Relaxed structures from a DFT study of a free-standing 0.62 nm diameter [100] nanowire of IrSi (Pnma); 12 atoms per repeat

They can include metastable forms, forms that only their symmetry keeps from distorting, and reference structures, such as a clean host or a free molecule. Many lattices were held, and may come from another functional.

A wire (6 Ir and 6 Si atoms), relaxed in PBEsol:
12
Lattice="5.5489 0 0 0 16.9 0 0 -8.45 14.6358" pbc="T F F"
Ir 0.229 4.225 4.826
Ir 2.868 4.225 5.328
Si 4.492 2.623 5.849
Si 4.492 5.827 5.849
Si 1.065 4.225 6.973
Ir 2.727 2.567 7.62
Ir 2.727 5.883 7.62
Ir 5.453 2.436 8.03
Ir 5.453 6.014 8.03
Si 4.104 4.225 8.537
Si 1.598 2.966 9.576
Si 1.598 5.484 9.576

A wire (6 Ir and 6 Si atoms), relaxed in r2SCAN:
12
Lattice="5.5489 0 0 0 16.9 0 0 -8.45 14.6358" pbc="T F F"
Ir 0.216 4.225 4.822
Ir 2.878 4.225 5.305
Si 4.487 2.624 5.848
Si 4.487 5.827 5.848
Si 1.074 4.225 6.957
Ir 2.727 2.569 7.641
Ir 2.727 5.881 7.641
Ir 5.457 2.435 8.03
Ir 5.457 6.015 8.03
Si 4.119 4.225 8.524
Si 1.589 2.968 9.585
Si 1.589 5.482 9.585

A wire (6 Ir and 6 Si atoms, net moment 1.2 μB), relaxed in r2SCAN:
12
Lattice="5.5489 0 0 0 16.9 0 0 -8.45 14.6358" pbc="T F F"
Ir 0.193 4.225 4.822
Ir 2.869 4.225 5.304
Si 4.489 2.613 5.851
Si 4.489 5.837 5.851
Si 1.061 4.225 6.95
Ir 2.731 2.576 7.631
Ir 2.731 5.874 7.631
Ir 5.464 2.435 8.027
Ir 5.464 6.015 8.027
Si 4.128 4.225 8.537
Si 1.594 2.969 9.592
Si 1.594 5.481 9.592
